Relaxed structures from a DFT study of B in place of Al paired with O in place of N at the 180° domain wall on (10-10) in wurtzite AlN

They can include metastable forms and reference structures, such as a clean host or a free molecule. Learned potentials proposed many of the starting structures, and made any amorphous part.

The defect with the wall at one place (Al107BN107O, charge +1), relaxed in r2SCAN+rVV10:
216
Lattice="9.9454 0 0 0 9.3111 0 -0.0006 1.5534 24.2525" pbc="T T T"
N 2.729 2.242 0.94
Al 4.649 2.242 0.944
N 7.702 2.242 0.944
Al 9.622 2.242 0.942
N 2.73 5.345 0.94
Al 4.649 5.345 0.943
N 7.703 5.345 0.943
Al 9.622 5.345 0.942
N 2.729 8.45 0.94
Al 4.649 8.449 0.943
N 7.703 8.449 0.944
Al 9.622 8.449 0.943
N 0.263 0.691 1.813
Al 2.151 0.691 1.801
N 5.235 0.69 1.815
Al 7.123 0.69 1.804
N 0.263 3.794 1.812
Al 2.151 3.794 1.801
N 5.235 3.794 1.816
Al 7.123 3.794 1.805
N 0.263 6.897 1.812
Al 2.151 6.897 1.8
N 5.235 6.897 1.815
Al 7.123 6.897 1.804
N 2.747 0.692 3.604
Al 4.643 0.691 3.606
N 7.72 0.691 3.609
Al 9.615 0.692 3.602
N 2.748 3.794 3.604
Al 4.643 3.794 3.607
N 7.718 3.794 3.61
Al 9.614 3.794 3.601
N 2.747 6.896 3.604
Al 4.643 6.897 3.606
N 7.72 6.897 3.608
Al 9.615 6.896 3.602
N 0.263 2.245 4.5
Al 2.163 2.244 4.492
N 5.236 2.242 4.506
Al 7.134 2.241 4.499
N 0.263 5.343 4.499
Al 2.163 5.344 4.492
N 5.236 5.346 4.506
Al 7.134 5.346 4.498
N 0.265 8.449 4.494
Al 2.164 8.449 4.488
N 5.237 8.449 4.504
Al 7.135 8.449 4.495
N 2.755 2.245 6.294
Al 4.653 2.243 6.293
N 7.724 2.241 6.305
Al 9.621 2.249 6.282
N 2.755 5.343 6.294
Al 4.653 5.346 6.293
N 7.724 5.347 6.305
Al 9.621 5.339 6.282
N 2.756 8.45 6.291
Al 4.655 8.45 6.29
N 7.729 8.45 6.3
Al 9.626 8.45 6.275
N 0.271 0.696 7.173
Al 2.17 0.692 7.169
N 5.246 0.688 7.201
Al 7.142 0.685 7.19
N 0.265 3.794 7.202
Al 2.164 3.794 7.184
N 5.238 3.794 7.2
Al 7.135 3.794 7.19
N 0.271 6.893 7.173
Al 2.17 6.896 7.169
N 5.246 6.9 7.201
Al 7.142 6.904 7.19
Al 9.635 0.704 8.943
Al 9.635 6.884 8.943
N 2.757 0.689 8.976
Al 4.665 0.685 8.986
N 7.753 0.678 9.006
N 2.743 3.794 8.993
Al 4.646 3.794 8.983
N 7.724 3.794 8.996
Al 9.623 3.794 8.989
N 2.757 6.9 8.976
Al 4.665 6.903 8.986
N 7.753 6.91 9.006
O 0.349 8.45 9.635
Al 2.176 8.45 9.83
N 0.264 2.215 9.887
Al 2.161 2.237 9.868
N 5.226 2.24 9.886
Al 7.122 2.241 9.876
N 5.226 5.348 9.886
Al 7.122 5.347 9.876
N 0.264 5.373 9.887
Al 2.161 5.351 9.868
N 5.288 8.45 9.905
Al 7.195 8.45 9.913
N 2.736 8.45 11.622
N 2.704 2.214 11.68
Al 4.617 2.229 11.681
N 7.709 2.24 11.673
Al 9.579 2.196 11.665
N 7.709 5.349 11.673
N 2.704 5.375 11.68
Al 4.617 5.359 11.681
Al 9.579 5.393 11.665
Al 4.629 8.45 11.672
N 7.931 8.45 11.758
B 9.4 8.45 12.161
N 0.218 3.794 12.519
Al 2.144 3.794 12.531
N 5.186 3.794 12.532
Al 7.114 3.794 12.537
N 5.236 6.913 12.529
Al 2.105 6.95 12.51
N 0.119 7.117 12.493
N 0.119 9.783 12.493
Al 2.105 9.949 12.51
N 5.236 9.987 12.529
Al 7.151 6.886 12.56
Al 7.151 10.014 12.56
Al 0.318 3.795 14.409
N 2.235 3.795 14.4
Al 5.282 3.795 14.416
N 7.204 3.795 14.409
Al 0.3 6.924 14.437
N 2.204 6.901 14.376
Al 5.301 6.903 14.419
N 7.219 6.901 14.424
Al 0.3 9.976 14.437
N 2.204 9.999 14.376
Al 5.301 9.998 14.419
N 7.219 10 14.424
Al 2.812 2.239 15.262
N 4.7 2.236 15.271
Al 7.787 2.248 15.284
N 9.678 2.237 15.259
Al 7.787 5.342 15.284
Al 2.812 5.35 15.262
N 4.7 5.354 15.271
N 9.678 5.352 15.259
Al 2.807 8.45 15.266
N 4.695 8.45 15.274
Al 7.782 8.45 15.306
N 9.667 8.45 15.308
Al 0.333 2.241 17.075
N 2.226 2.239 17.055
Al 5.302 2.242 17.078
N 7.199 2.244 17.071
Al 0.333 5.349 17.076
Al 5.302 5.348 17.078
N 7.199 5.346 17.071
N 2.226 5.35 17.055
Al 0.333 8.45 17.101
N 2.227 8.45 17.059
Al 5.296 8.45 17.085
N 7.191 8.45 17.083
Al 2.814 3.795 17.959
N 4.713 3.795 17.959
Al 7.787 3.795 17.971
N 9.688 3.795 17.953
Al 2.816 6.897 17.966
N 4.713 6.897 17.964
Al 7.785 6.897 17.976
N 9.686 6.895 17.966
Al 2.816 10.004 17.966
N 4.713 10.004 17.964
Al 7.785 10.004 17.976
N 9.686 10.006 17.966
N 2.232 3.795 19.749
Al 0.334 3.795 19.76
Al 5.305 3.795 19.762
N 7.205 3.795 19.758
Al 0.334 6.897 19.767
N 2.232 6.899 19.754
Al 5.306 6.898 19.766
N 7.204 6.898 19.762
Al 0.334 10.005 19.767
N 2.232 10.002 19.754
Al 5.306 10.003 19.766
N 7.204 10.003 19.762
Al 2.826 2.244 20.649
Al 2.826 5.346 20.649
N 4.721 2.244 20.653
Al 7.798 2.244 20.655
N 9.694 2.245 20.653
N 4.721 5.346 20.653
Al 7.798 5.346 20.655
N 9.694 5.345 20.653
Al 2.826 8.451 20.651
N 4.721 8.451 20.654
Al 7.798 8.451 20.655
N 9.694 8.451 20.653
N 2.234 2.244 22.442
N 7.206 2.244 22.447
N 2.234 5.347 22.442
N 7.206 5.346 22.447
N 2.234 8.451 22.443
N 7.206 8.451 22.447
Al 0.346 2.244 22.455
Al 5.318 2.244 22.455
Al 0.346 5.346 22.454
Al 5.318 5.346 22.455
Al 0.346 8.451 22.455
Al 5.318 8.451 22.455
Al 2.82 3.795 23.313
N 4.74 3.795 23.318
Al 7.791 3.795 23.316
N 9.711 3.795 23.317
Al 2.82 6.899 23.312
N 4.74 6.899 23.317
Al 7.791 6.899 23.316
N 9.712 6.898 23.316
Al 2.82 10.003 23.313
N 4.739 10.003 23.317
Al 7.792 10.003 23.316
N 9.712 10.003 23.317

The defect with the wall at one place (Al107BN107O, charge +1), relaxed in r2SCAN+rVV10:
216
Lattice="9.9454 0 0 0 9.3111 0 -0.0006 1.5534 24.2525" pbc="T T T"
N 2.73 2.242 0.941
Al 4.65 2.242 0.945
N 7.703 2.242 0.943
Al 9.622 2.242 0.942
N 2.73 5.345 0.94
Al 4.649 5.345 0.944
N 7.703 5.345 0.942
Al 9.623 5.345 0.941
N 2.73 8.449 0.941
Al 4.649 8.449 0.945
N 7.703 8.449 0.943
Al 9.623 8.449 0.942
N 0.263 0.691 1.812
Al 2.151 0.691 1.801
N 5.235 0.69 1.816
Al 7.123 0.69 1.803
N 0.262 3.794 1.812
Al 2.15 3.794 1.801
N 5.235 3.794 1.817
Al 7.123 3.794 1.804
N 0.263 6.897 1.812
Al 2.151 6.897 1.8
N 5.235 6.897 1.816
Al 7.123 6.897 1.803
N 2.746 0.691 3.604
Al 4.642 0.691 3.607
N 7.719 0.691 3.608
Al 9.614 0.692 3.602
N 2.747 3.794 3.604
Al 4.642 3.794 3.608
N 7.717 3.794 3.61
Al 9.613 3.794 3.6
N 2.746 6.896 3.604
Al 4.642 6.897 3.606
N 7.719 6.897 3.608
Al 9.614 6.896 3.601
N 0.261 2.244 4.499
Al 2.162 2.244 4.492
N 5.234 2.241 4.507
Al 7.132 2.241 4.498
N 0.261 5.343 4.498
Al 2.162 5.344 4.492
N 5.234 5.346 4.506
Al 7.132 5.347 4.498
N 0.263 8.449 4.494
Al 2.163 8.449 4.488
N 5.235 8.449 4.505
Al 7.134 8.449 4.495
N 2.752 2.245 6.294
Al 4.65 2.242 6.293
N 7.721 2.24 6.304
Al 9.619 2.248 6.281
N 2.752 5.343 6.294
Al 4.65 5.346 6.293
N 7.721 5.348 6.304
Al 9.619 5.34 6.281
N 2.754 8.45 6.29
Al 4.652 8.45 6.29
N 7.727 8.449 6.299
Al 9.624 8.45 6.273
N 0.268 0.695 7.172
Al 2.168 0.692 7.17
N 5.242 0.688 7.202
Al 7.139 0.685 7.19
N 0.262 3.794 7.2
Al 2.161 3.794 7.184
N 5.235 3.794 7.2
Al 7.132 3.794 7.189
N 0.268 6.893 7.172
Al 2.168 6.896 7.17
N 5.242 6.9 7.202
Al 7.139 6.903 7.19
Al 9.63 0.703 8.94
Al 9.63 6.885 8.94
N 2.752 0.688 8.977
Al 4.66 0.685 8.985
N 7.749 0.679 9.004
N 2.739 3.794 8.992
Al 4.64 3.794 8.981
N 7.719 3.794 8.995
Al 9.618 3.794 8.984
N 2.752 6.9 8.977
Al 4.66 6.904 8.985
N 7.749 6.91 9.004
O 0.342 8.45 9.639
Al 2.171 8.45 9.837
N 0.259 2.216 9.882
Al 2.158 2.237 9.872
N 5.222 2.24 9.887
Al 7.12 2.241 9.878
N 5.222 5.348 9.887
Al 7.12 5.347 9.878
N 0.259 5.372 9.882
Al 2.158 5.351 9.872
N 5.288 8.45 9.908
Al 7.198 8.45 9.917
N 2.726 8.45 11.624
N 2.692 2.215 11.683
Al 4.615 2.231 11.676
N 7.695 2.239 11.675
Al 9.576 2.196 11.654
N 7.695 5.35 11.675
N 2.691 5.373 11.683
Al 4.615 5.358 11.676
Al 9.576 5.393 11.654
Al 4.625 8.45 11.667
N 7.929 8.45 11.753
B 9.411 8.45 12.137
N 0.219 3.794 12.539
Al 2.092 6.952 12.538
N 0.131 7.116 12.505
N 0.131 9.783 12.505
Al 2.092 9.948 12.538
Al 2.12 3.794 12.556
N 5.194 3.794 12.558
Al 7.094 3.794 12.561
N 5.235 6.914 12.56
Al 7.129 6.885 12.583
N 5.235 9.986 12.56
Al 7.129 10.015 12.583
N 2.721 3.795 14.34
N 7.69 3.795 14.349
Al 9.576 3.795 14.349
N 2.707 6.909 14.32
N 2.707 9.991 14.32
Al 4.607 3.795 14.364
Al 4.607 6.903 14.359
N 7.692 6.899 14.371
Al 9.566 6.92 14.401
Al 4.607 9.998 14.359
N 7.692 10.001 14.371
Al 9.566 9.98 14.401
N 0.228 2.235 15.187
Al 2.15 2.239 15.207
N 5.183 2.239 15.221
Al 7.102 2.247 15.231
Al 2.15 5.35 15.207
Al 7.102 5.342 15.231
N 0.228 5.354 15.187
N 5.183 5.35 15.221
N 0.224 8.45 15.246
Al 2.145 8.45 15.23
N 5.178 8.45 15.23
Al 7.092 8.45 15.241
Al 0.324 2.24 17.094
N 2.241 2.24 17.079
Al 5.289 2.242 17.111
N 7.21 2.244 17.096
Al 0.324 5.349 17.094
N 2.241 5.349 17.079
Al 5.289 5.347 17.111
N 7.21 5.346 17.096
Al 0.33 8.45 17.127
N 2.248 8.45 17.097
Al 5.284 8.45 17.119
N 7.206 8.45 17.103
Al 2.821 3.795 17.955
N 4.708 3.795 17.968
Al 7.796 3.795 17.963
N 9.687 3.795 17.95
Al 2.825 6.895 17.966
N 4.71 6.896 17.974
Al 7.794 6.897 17.967
N 9.684 6.894 17.966
Al 2.825 10.005 17.966
N 4.71 10.005 17.974
Al 7.794 10.003 17.967
N 9.684 10.007 17.966
N 2.235 3.795 19.75
Al 0.339 3.795 19.762
Al 5.312 3.795 19.77
N 7.21 3.795 19.757
Al 0.339 6.896 19.771
N 2.235 6.897 19.757
Al 5.313 6.898 19.775
N 7.209 6.898 19.76
Al 0.339 10.005 19.771
N 2.235 10.004 19.757
Al 5.313 10.003 19.775
N 7.209 10.003 19.76
Al 2.828 2.245 20.65
Al 2.828 5.345 20.65
N 4.724 2.244 20.656
Al 7.801 2.244 20.652
N 9.697 2.246 20.651
N 4.724 5.346 20.656
Al 7.801 5.346 20.652
N 9.697 5.344 20.651
Al 2.827 8.451 20.651
N 4.724 8.45 20.656
Al 7.801 8.45 20.653
N 9.697 8.45 20.651
N 2.236 2.244 22.444
N 7.208 2.244 22.446
N 2.236 5.346 22.443
N 7.208 5.346 22.446
N 2.236 8.451 22.444
N 7.208 8.451 22.446
Al 0.348 2.244 22.455
Al 5.321 2.244 22.458
Al 0.348 5.346 22.454
Al 5.321 5.346 22.458
Al 0.348 8.451 22.455
Al 5.321 8.451 22.458
Al 2.822 3.795 23.314
N 4.742 3.795 23.32
Al 7.793 3.795 23.315
N 9.713 3.795 23.317
Al 2.821 6.898 23.313
N 4.741 6.898 23.319
Al 7.793 6.899 23.314
N 9.713 6.898 23.315
Al 2.821 10.003 23.313
N 4.741 10.003 23.319
Al 7.793 10.003 23.315
N 9.713 10.003 23.316
